Relaxed structures: P63mc CdS(10-10) on I-42m Ag2ZnSnS4(103)

4 cells of CdS(10-10) on 2 of Ag2ZnSnS4(103), with [2-423] along [3-1-1]; the film is strained by +2.9% and −3.9% in the plane and +0.3% along its normal. The learned potential PET-MAD placed the film on the substrate, for up to three pairs of terminations. DFT then relaxed up to 6 Å on each side of the interface, with the rest of the substrate held and the rest of the film rigid, and the same atoms of each slab alone.

The strained slab of P63mc CdS(10-10) alone (48 Cd and 48 S atoms), relaxed in r2SCAN+rVV10:
96
Lattice="2.7253 10.1865 0 -10.9014 0 0 0 0 33.6" pbc="T T F"
S -0.426 1.021 7.062
S -7.921 3.568 7.062
S -4.514 6.114 7.062
S -1.107 8.661 7.062
Cd -6.476 1.787 7.798
Cd -3.069 4.333 7.797
Cd 0.337 6.88 7.797
Cd -7.157 9.427 7.797
Cd -2.454 0.191 8.286
Cd -9.949 2.737 8.286
Cd -6.542 5.284 8.286
Cd -3.135 7.83 8.286
S -4.104 2.165 8.439
S -0.697 4.712 8.439
S -8.192 7.258 8.439
S -4.785 9.805 8.439
S -9.554 2.171 10.789
S -6.147 4.718 10.789
S -2.74 7.264 10.789
S 0.666 9.811 10.789
Cd -7.953 0.21 10.877
Cd -4.546 2.757 10.877
Cd -1.14 5.303 10.877
Cd -8.634 7.85 10.877
S -5.781 0.858 11.979
Cd -0.767 1.448 11.99
S -2.374 3.405 11.979
Cd -8.262 3.995 11.99
S 1.032 5.951 11.979
Cd -4.855 6.542 11.99
S -6.462 8.498 11.979
Cd -1.449 9.088 11.99
S -0.332 0.861 14.417
Cd -6.221 1.45 14.405
S -7.827 3.408 14.417
Cd -2.814 3.997 14.405
S -4.42 5.954 14.417
Cd 0.593 6.543 14.405
S -1.014 8.501 14.417
Cd -6.902 9.09 14.405
Cd -2.471 0.175 15.593
S -4.077 2.131 15.581
Cd -9.965 2.722 15.593
S -0.671 4.678 15.581
Cd -6.559 5.268 15.593
S -8.165 7.225 15.581
Cd -3.152 7.815 15.593
S -4.759 9.771 15.581
Cd -7.924 0.177 18.007
S -9.53 2.134 18.019
Cd -4.517 2.724 18.007
S -6.124 4.681 18.019
Cd -1.111 5.27 18.007
S -2.717 7.228 18.019
Cd -8.605 7.817 18.007
S 0.69 9.774 18.019
S -5.781 0.858 19.183
Cd -0.767 1.448 19.195
S -2.374 3.405 19.183
Cd -8.262 3.995 19.195
S 1.032 5.951 19.183
Cd -4.855 6.542 19.195
S -6.462 8.498 19.183
Cd -1.449 9.088 19.195
S -0.332 0.861 21.622
Cd -6.221 1.45 21.61
S -7.827 3.408 21.622
Cd -2.814 3.997 21.61
S -4.42 5.954 21.622
Cd 0.593 6.543 21.61
S -1.014 8.501 21.622
Cd -6.902 9.09 21.61
Cd -2.504 0.214 22.722
Cd -9.998 2.761 22.722
Cd -6.592 5.308 22.722
Cd -3.185 7.854 22.722
S -4.106 2.173 22.816
S -0.699 4.719 22.816
S -8.194 7.266 22.816
S -4.787 9.813 22.816
S -9.565 2.158 25.158
S -6.159 4.705 25.158
S -2.752 7.251 25.158
S 0.655 9.798 25.158
Cd -7.911 0.187 25.314
Cd -4.505 2.733 25.314
Cd -1.098 5.28 25.314
Cd -8.593 7.826 25.314
Cd -1.036 1.782 25.805
Cd -8.531 4.328 25.805
Cd -5.124 6.875 25.805
Cd -1.718 9.421 25.805
S -5.885 1.021 26.538
S -2.478 3.567 26.538
S 0.929 6.114 26.538
S -6.566 8.66 26.538

The interface (28 Ag, 48 Cd, 104 S, 14 Sn and 14 Zn atoms), relaxed in r2SCAN+rVV10:
208
Lattice="2.7253 10.1865 0 -10.9014 0 0 0 0 56" pbc="T T F"
S -9.869 1.687 6.601
S -4.418 1.687 6.601
S -6.798 8.091 6.923
S -1.347 8.091 6.923
Ag -8.284 3.295 7.202
Ag -2.833 3.295 7.202
Zn -5.951 10.043 7.446
Zn -0.5 10.043 7.446
Ag -5.369 6.879 8.329
Ag 0.081 6.879 8.329
S -6.627 4.334 8.48
S -1.176 4.334 8.48
Sn -5.555 2.15 8.709
Sn -0.105 2.15 8.709
S -6.878 0.118 8.932
S -1.427 0.118 8.932
Ag -7.81 8.366 9.201
Ag -2.36 8.366 9.201
S -3.882 6.302 10.098
S 1.569 6.302 10.098
Zn -8.158 4.3 10.299
Zn -2.707 4.3 10.299
S -9.493 2.406 10.613
S -4.043 2.406 10.613
Ag -8.163 0.291 11.101
Ag -2.712 0.291 11.101
S -6.848 8.453 11.646
S -1.397 8.453 11.646
Sn -5.451 6.497 11.936
Sn 0 6.497 11.936
S -6.848 4.542 12.225
S -1.397 4.542 12.225
Ag -5.451 2.498 12.749
Ag 0 2.498 12.749
S -6.779 0.399 13.231
S -1.328 0.399 13.231
Zn -8.176 8.685 13.561
Zn -2.725 8.685 13.561
S -4.054 6.784 13.892
S 1.397 6.784 13.892
Ag -8.176 4.685 14.374
Ag -2.725 4.685 14.374
S -9.573 2.641 14.898
S -4.122 2.641 14.898
Sn -8.176 0.686 15.187
Sn -2.725 0.686 15.187
S -6.848 8.917 15.476
S -1.397 8.917 15.476
Ag -5.451 6.873 16
Ag 0 6.873 16
S -6.779 4.774 16.482
S -1.328 4.774 16.482
Zn -5.451 2.873 16.812
Zn 0 2.873 16.812
S -6.779 0.973 17.143
S -1.328 0.973 17.143
Ag -8.176 9.06 17.625
Ag -2.725 9.06 17.625
S -4.122 7.016 18.149
S 1.328 7.016 18.149
Sn -8.176 5.061 18.438
Sn -2.725 5.061 18.438
S -9.573 3.105 18.728
S -4.122 3.105 18.728
Ag -8.176 1.061 19.251
Ag -2.725 1.061 19.251
S -6.779 9.149 19.733
S -1.328 9.149 19.733
Zn -5.451 7.248 20.064
Zn 0 7.248 20.064
S -6.779 5.348 20.394
S -1.328 5.348 20.394
Ag -5.451 3.249 20.876
Ag 0 3.249 20.876
S -6.848 1.205 21.4
S -1.397 1.205 21.4
Sn -8.176 9.436 21.689
Sn -2.725 9.436 21.689
S -4.122 7.48 21.979
S 1.328 7.48 21.979
Ag -8.176 5.436 22.502
Ag -2.725 5.436 22.502
S -9.504 3.337 22.985
S -4.054 3.337 22.985
Zn -2.749 1.438 23.312
Zn -8.134 1.428 23.35
S -6.753 9.702 23.634
S -1.428 9.795 23.724
Ag -0.059 7.761 24.083
Ag -5.286 7.646 24.23
S -6.665 5.511 24.462
S -1.452 5.7 24.635
Sn -0.06 3.715 24.908
Sn -5.372 3.541 24.975
S -6.713 1.532 25.267
S -1.504 1.811 25.299
Ag 2.507 9.844 25.511
S 1.627 7.514 25.978
Zn -8.058 5.58 26.28
Ag -2.273 9.919 26.335
Zn -3.011 5.914 26.406
S -4.121 8.123 26.399
Ag -8.577 1.793 26.815
S -9.667 4.045 26.943
S -4.126 3.965 26.961
Ag -2.205 2.414 27.74
S -0.272 9.881 27.844
S -10.036 0.118 27.857
S -6.501 5.954 27.976
Sn 0.265 7.536 27.953
Sn -5.945 8.313 28.014
S -1.741 6.239 28.307
S -5.205 1.421 29.896
S 1.54 6.51 29.913
Cd 0.167 1.577 29.988
S -1.579 3.387 30.018
Cd -7.371 4.639 30
Cd -3.578 6.728 30.222
Cd -0.871 9.765 30.338
S -5.409 8.607 30.399
S -8.687 2.715 31.075
Cd -0.415 5.364 31.137
Cd -7.1 0.704 31.25
Cd -3.738 2.913 31.244
S -5.162 5.042 31.261
Cd -7.872 8.1 31.294
S 1.52 10.089 31.316
S -1.646 7.646 31.49
Cd -9.154 3.059 33.614
S 0.134 5.013 33.631
Cd -1.662 0.527 33.705
S -3.275 2.472 33.709
Cd -5.715 5.572 33.659
S -7.341 7.528 33.689
S -4.003 10.174 33.66
Cd -2.402 8.219 33.782
S -10.421 1.202 34.844
S -7.014 3.748 34.844
S -3.607 6.295 34.844
S -0.201 8.841 34.844
Cd -5.407 1.792 34.856
Cd -2 4.339 34.856
Cd 1.406 6.885 34.856
Cd -6.089 9.432 34.856
S -4.972 1.205 37.283
Cd 0.041 1.794 37.271
S -1.566 3.751 37.283
Cd -7.454 4.34 37.271
S -9.06 6.298 37.283
Cd -4.047 6.887 37.271
S -5.654 8.844 37.283
Cd -0.64 9.434 37.271
S -8.717 2.475 38.447
S -5.311 5.021 38.447
S -1.904 7.568 38.447
S 1.503 10.115 38.447
Cd -7.111 0.519 38.459
Cd -3.704 3.065 38.459
Cd -0.297 5.612 38.459
Cd -7.792 8.159 38.459
Cd -1.662 0.52 40.873
S -3.269 2.478 40.885
Cd -9.157 3.067 40.873
S 0.138 5.024 40.885
Cd -5.75 5.614 40.873
S -7.357 7.571 40.885
Cd -2.344 8.16 40.873
S -3.95 10.118 40.885
S -10.421 1.202 42.05
S -7.014 3.748 42.05
S -3.607 6.295 42.05
S -0.201 8.841 42.05
Cd -5.407 1.792 42.061
Cd -2 4.339 42.061
Cd 1.406 6.885 42.061
Cd -6.089 9.432 42.061
S -4.972 1.205 44.488
Cd 0.041 1.794 44.476
S -1.566 3.751 44.488
Cd -7.454 4.34 44.476
S -9.06 6.298 44.488
Cd -4.047 6.887 44.476
S -5.654 8.844 44.488
Cd -0.64 9.434 44.476
Cd -7.144 0.558 45.588
Cd -3.737 3.105 45.588
Cd -0.33 5.651 45.588
Cd -7.825 8.198 45.588
S -8.746 2.516 45.682
S -5.339 5.063 45.682
S -1.932 7.61 45.682
S 1.474 10.156 45.682
S -3.304 2.502 48.024
S 0.103 5.048 48.024
S -7.392 7.595 48.024
S -3.985 10.142 48.024
Cd -1.65 0.53 48.18
Cd -9.145 3.077 48.18
Cd -5.738 5.623 48.18
Cd -2.331 8.17 48.18
Cd -5.676 2.125 48.671
Cd -2.269 4.672 48.671
Cd 1.137 7.218 48.671
Cd -6.357 9.765 48.671
S -10.524 1.364 49.404
S -7.118 3.911 49.404
S -3.711 6.457 49.404
S -0.304 9.004 49.404
